Relaxed surfaces of SrAg (Pnma)

Miller indices refer to the conventional cell with roughly a = 16.6 Å, b = 4.8 Å, c = 6.4 Å. A slab's termination, or an adsorbate's site, needn't be the most stable one. Unless it was free, the lattice is the bulk crystal's, which may come from another functional.

A (101) slab (16 Ag and 16 Sr atoms), relaxed in r2SCAN:
32
Lattice="4.7666 0 0 0 17.8482 0 0 0 25.5198" pbc="T T F"
Ag 3.575 12.395 7.935
Sr 3.575 6.488 8.001
Sr 3.575 2.134 8.186
Sr 3.575 15.632 8.207
Sr 1.192 10.162 8.421
Ag 1.192 4.388 9.002
Ag 1.192 13.454 9.033
Ag 1.192 17.807 9.124
Ag 3.575 8.969 10.449
Ag 3.575 4.433 10.563
Ag 3.575 17.844 10.691
Sr 3.575 12.295 11.07
Sr 1.192 6.765 11.299
Sr 1.192 2.241 11.504
Sr 1.192 15.667 11.662
Ag 1.192 10.06 11.752
Ag 3.575 14.591 13.768
Sr 3.575 8.985 13.858
Sr 3.575 4.563 14.016
Sr 3.575 0.038 14.221
Sr 1.192 12.357 14.45
Ag 1.192 6.808 14.829
Ag 1.192 2.37 14.957
Ag 1.192 15.682 15.071
Ag 3.575 6.844 16.395
Ag 3.575 2.415 16.518
Ag 3.575 11.198 16.486
Sr 3.575 14.489 17.099
Sr 1.192 4.669 17.333
Sr 1.192 9.019 17.313
Sr 1.192 0.315 17.519
Ag 1.192 12.256 17.585

A (101) slab with O added as an adsorbate (32 Ag, 1 O and 32 Sr atoms), relaxed in r2SCAN with the first 32 atoms held:
65
Lattice="9.5333 0 0 0 17.8482 0 0 0 25.5198" pbc="T T F"
Ag 3.575 12.395 6.685
Ag 8.342 12.395 6.685
Sr 3.575 6.488 6.751
Sr 8.342 6.488 6.751
Sr 3.575 2.134 6.936
Sr 8.342 2.134 6.936
Sr 3.575 15.632 6.957
Sr 8.342 15.632 6.957
Sr 1.192 10.162 7.171
Sr 5.958 10.162 7.171
Ag 1.192 4.388 7.752
Ag 5.958 4.388 7.752
Ag 1.192 13.454 7.783
Ag 5.958 13.454 7.783
Ag 1.192 17.807 7.874
Ag 5.958 17.807 7.874
Ag 3.575 8.969 9.199
Ag 8.342 8.969 9.199
Ag 3.575 4.433 9.313
Ag 8.342 4.433 9.313
Ag 3.575 17.844 9.441
Ag 8.342 17.844 9.441
Sr 3.575 12.295 9.82
Sr 8.342 12.295 9.82
Sr 1.192 6.765 10.049
Sr 5.958 6.765 10.049
Sr 1.192 2.241 10.254
Sr 5.958 2.241 10.254
Sr 1.192 15.667 10.412
Sr 5.958 15.667 10.412
Ag 1.192 10.06 10.502
Ag 5.958 10.06 10.502
Ag 8.342 14.528 12.426
Ag 3.575 14.562 12.448
Sr 3.575 9.001 12.622
Sr 8.342 9.003 12.612
Sr 3.575 4.611 12.732
Sr 8.342 4.582 12.773
Sr 8.342 0.048 13.012
Sr 1.201 12.349 13.201
Sr 5.949 12.349 13.201
Sr 3.575 17.807 13.253
Ag 1.19 6.848 13.587
Ag 5.96 6.848 13.587
Ag 1.19 2.395 13.737
Ag 5.96 2.395 13.737
Ag 1.113 15.601 13.689
Ag 6.037 15.601 13.689
Ag 3.575 6.863 15.174
Ag 8.342 6.912 15.168
Ag 8.342 2.404 15.288
Ag 3.575 2.698 15.259
Ag 3.575 11.288 15.251
Ag 8.342 11.264 15.265
O 3.575 17.198 15.747
Sr 8.342 14.546 15.819
Sr 3.575 14.803 15.772
Sr 1.146 4.717 16.091
Sr 6.004 4.717 16.091
Sr 1.203 9.095 16.074
Sr 5.947 9.095 16.074
Sr 1.492 0.247 16.258
Sr 5.658 0.247 16.258
Ag 1.218 12.376 16.339
Ag 5.932 12.376 16.339
